Relaxed crystal structures

TiMn6Al5 (Immm), relaxed in r2SCAN:
{"group": "Immm", "cell": {"a": 4.312, "b": 6.138, "c": 12.936}, "sites": [["Ti", "2a", 0, 0, 0], ["Mn", "4h", 0, 0.2466, 0.5], ["Mn", "8l", 0, 0.2512, 0.1674], ["Al", "2d", 0.5, 0, 0.5], ["Al", "4i", 0, 0, 0.3326], ["Al", "4j", 0.5, 0, 0.1624]]}

Mn2GaAl (Pmmm), relaxed in r2SCAN:
{"group": "Pmmm", "cell": {"a": 2.787, "b": 3.627, "c": 5.546}, "sites": [["Mn", "2q", 0, 0, 0.2502], ["Ga", "1f", 0.5, 0.5, 0], ["Al", "1h", 0.5, 0.5, 0.5]]}
